Relaxed structures: P4/nmm ZrSiSe(001) on Pm-3m HfRu(100)

4 cells of ZrSiSe(001) on 5 of HfRu(100), with [010] along [012]; the film is strained by −0.3% and −0.3% in the plane and +0.5% along its normal. The learned potential PET-MAD placed the film on the substrate, for up to three pairs of terminations. DFT then relaxed up to 6 Å on each side of the interface, with the rest of the substrate held and the rest of the film rigid, and the same atoms of each slab alone.

The interface (20 Hf, 20 Ru, 16 Se, 16 Si and 16 Zr atoms), relaxed in r2SCAN+rVV10:
88
Lattice="3.2194 6.4389 0 -6.4389 3.2194 0 0 0 43.2" pbc="T T F"
Ru -1.61 1.605 7.389
Ru -4.829 4.825 7.389
Ru -1.61 4.825 7.389
Ru 1.609 4.825 7.389
Ru -1.61 8.044 7.389
Hf -3.218 3.216 8.69
Hf 0.001 3.216 8.69
Hf -3.219 6.435 8.69
Hf 0.001 6.435 8.69
Hf -3.218 9.654 8.69
Ru -1.609 1.608 10.406
Ru -4.828 4.827 10.406
Ru -1.609 4.827 10.406
Ru 1.611 4.827 10.406
Ru -1.609 8.046 10.406
Hf 0 0 11.945
Hf -3.219 3.219 11.945
Hf 0 3.219 11.945
Hf -3.219 6.439 11.945
Hf 0 6.439 11.945
Ru -1.609 1.612 13.614
Ru -4.828 4.829 13.613
Ru -1.61 4.83 13.617
Ru 1.608 4.831 13.613
Ru -1.611 8.048 13.613
Hf -0.001 0.001 15.145
Hf -3.222 3.217 15.18
Hf 0.003 3.219 15.181
Hf -3.225 6.442 15.18
Hf 0.001 6.444 15.18
Ru -1.605 1.618 16.843
Ru -4.825 4.825 16.843
Ru -1.611 4.832 16.839
Ru 1.602 4.838 16.842
Ru -1.618 8.045 16.842
Hf -0.002 0.002 18.289
Hf -3.057 3.162 18.475
Hf 0.06 3.389 18.476
Hf -3.286 6.28 18.475
Hf -0.166 6.507 18.476
Se -1.615 4.839 20.513
Se -3.225 1.619 20.751
Se 1.605 3.23 20.751
Se -0.007 0.012 20.877
Zr -0.825 2.423 21.871
Zr -4.033 4.048 21.87
Zr 0.802 5.631 21.871
Zr -2.407 7.258 21.87
Si -1.628 0.82 23.99
Si 0.803 1.633 23.99
Si -4.823 2.421 23.99
Si -2.425 3.232 23.983
Si -0.008 4.031 23.983
Si 2.404 4.828 23.99
Si -3.224 5.649 23.983
Si -0.807 6.448 23.983
Zr -0.006 0.011 26.15
Zr -3.226 1.621 26.15
Zr 1.604 3.23 26.15
Zr -1.616 4.84 26.15
Se -0.811 2.426 27.191
Se -4.03 4.035 27.191
Se 0.799 5.645 27.191
Se -2.421 7.255 27.191
Se -0.007 0.011 29.374
Se -3.226 1.621 29.374
Se 1.603 3.231 29.374
Se -1.616 4.841 29.374
Zr -0.811 2.425 30.415
Zr -4.031 4.035 30.415
Zr 0.798 5.645 30.415
Zr -2.421 7.255 30.415
Si -1.618 0.817 32.569
Si 0.798 1.622 32.569
Si -4.837 2.427 32.569
Si -2.421 3.232 32.569
Si -0.008 4.036 32.569
Si 2.408 4.842 32.569
Si -3.228 5.646 32.569
Si -0.812 6.452 32.569
Zr -0.008 0.014 34.715
Zr -3.227 1.624 34.715
Zr 1.602 3.234 34.715
Zr -1.617 4.843 34.715
Se -0.813 2.43 35.85
Se -4.032 4.04 35.85
Se 0.797 5.65 35.85
Se -2.422 7.259 35.85

The strained slab of P4/nmm ZrSiSe(001) alone (16 Se, 16 Si and 16 Zr atoms), relaxed in r2SCAN+rVV10:
48
Lattice="3.2194 6.4389 0 -6.4389 3.2194 0 0 0 28.8" pbc="T T F"
Se -0.01 0.02 6.84
Se -3.229 1.63 6.84
Se 1.599 3.24 6.84
Se -1.62 4.85 6.84
Zr -0.815 2.435 7.954
Zr -4.034 4.045 7.954
Zr 0.795 5.654 7.954
Zr -2.425 7.264 7.954
Si -1.619 0.825 10.109
Si 0.795 1.629 10.108
Si -4.839 2.434 10.108
Si -2.425 3.239 10.109
Si -0.01 4.044 10.109
Si 2.405 4.849 10.108
Si -3.229 5.654 10.109
Si -0.815 6.459 10.109
Zr -0.009 0.019 12.271
Zr -3.228 1.629 12.271
Zr 1.601 3.239 12.271
Zr -1.619 4.848 12.271
Se -0.814 2.434 13.311
Se -4.033 4.043 13.311
Se 0.796 5.653 13.311
Se -2.424 7.263 13.311
Se -0.009 0.02 15.495
Se -3.229 1.629 15.495
Se 1.6 3.239 15.495
Se -1.619 4.849 15.495
Zr -0.814 2.433 16.536
Zr -4.033 4.043 16.536
Zr 0.796 5.653 16.536
Zr -2.424 7.263 16.536
Si -1.621 0.825 18.69
Si 0.795 1.631 18.69
Si -4.84 2.435 18.69
Si -2.424 3.24 18.69
Si -0.011 4.044 18.69
Si 2.405 4.85 18.69
Si -3.23 5.654 18.69
Si -0.814 6.46 18.69
Zr -0.01 0.022 20.835
Zr -3.23 1.632 20.835
Zr 1.599 3.242 20.835
Zr -1.62 4.852 20.835
Se -0.815 2.438 21.971
Se -4.035 4.048 21.971
Se 0.794 5.658 21.971
Se -2.425 7.267 21.971

The interface (20 Hf, 20 Ru, 16 Se, 16 Si and 16 Zr atoms), relaxed in r2SCAN+rVV10:
88
Lattice="3.2194 6.4389 0 -6.4389 3.2194 0 0 0 43.2" pbc="T T F"
Hf -6.436 3.223 7.487
Hf -3.217 3.223 7.487
Hf 0.003 3.223 7.487
Hf -3.217 6.442 7.487
Hf 0.003 6.442 7.487
Ru -1.609 1.608 9.026
Ru -4.829 4.827 9.026
Ru -1.609 4.827 9.026
Ru 1.61 4.827 9.026
Ru -1.609 8.047 9.026
Hf -6.436 3.219 10.714
Hf -3.217 3.219 10.714
Hf 0.003 3.219 10.714
Hf -3.217 6.439 10.714
Hf 0.003 6.439 10.714
Ru -1.61 1.61 12.316
Ru -4.829 4.829 12.316
Ru -1.61 4.829 12.316
Ru 1.61 4.829 12.316
Ru -1.61 8.049 12.316
Hf -6.438 3.219 13.973
Hf -3.218 3.223 13.972
Hf -0.002 3.219 13.96
Hf -3.22 6.438 13.973
Hf 0 6.44 13.962
Ru -1.605 1.612 15.494
Ru -4.83 4.826 15.517
Ru -1.609 4.831 15.48
Ru 1.609 4.834 15.496
Ru -1.612 8.051 15.512
Hf -3.223 3.242 17.218
Hf -0.003 3.22 17.184
Hf -3.19 6.444 17.224
Hf 0.004 6.436 17.192
Hf 3.198 6.424 17.218
Ru -1.579 4.837 18.497
Ru -1.638 1.605 18.568
Ru 1.623 4.76 18.595
Ru -4.897 4.843 18.693
Ru -1.576 8.111 18.673
Se -6.101 3.216 20.5
Se -4.53 6.493 20.643
Se -2.962 1.616 20.666
Se -1.31 4.854 20.857
Zr -0.502 2.419 21.712
Zr -3.731 4.052 21.735
Zr 1.112 5.662 21.74
Zr -2.112 7.268 21.76
Si -1.302 0.827 23.875
Si -4.531 2.443 23.881
Si -2.115 3.23 23.88
Si 0.305 4.041 23.877
Si -5.338 4.847 23.871
Si -2.934 5.655 23.892
Si -0.502 6.468 23.89
Si -3.724 8.074 23.882
Zr -2.921 1.631 26.044
Zr -6.14 3.241 26.044
Zr -1.311 4.851 26.044
Zr -4.53 6.46 26.044
Se -0.506 2.436 27.085
Se -3.726 4.046 27.085
Se 1.104 5.656 27.085
Se -2.116 7.265 27.085
Se -2.921 1.631 29.268
Se -6.141 3.241 29.268
Se -1.311 4.851 29.268
Se -4.531 6.461 29.268
Zr -0.506 2.436 30.309
Zr -3.726 4.045 30.309
Zr 1.104 5.655 30.309
Zr -2.116 7.265 30.309
Si -1.313 0.827 32.463
Si -4.532 2.437 32.463
Si -2.116 3.243 32.463
Si 0.297 4.047 32.463
Si -5.336 4.852 32.463
Si -2.922 5.657 32.463
Si -0.507 6.462 32.463
Si -3.726 8.072 32.463
Zr -2.922 1.634 34.609
Zr -6.142 3.244 34.609
Zr -1.312 4.854 34.609
Zr -4.532 6.464 34.609
Se -0.508 2.441 35.744
Se -3.727 4.05 35.744
Se 1.102 5.66 35.744
Se -2.117 7.27 35.744
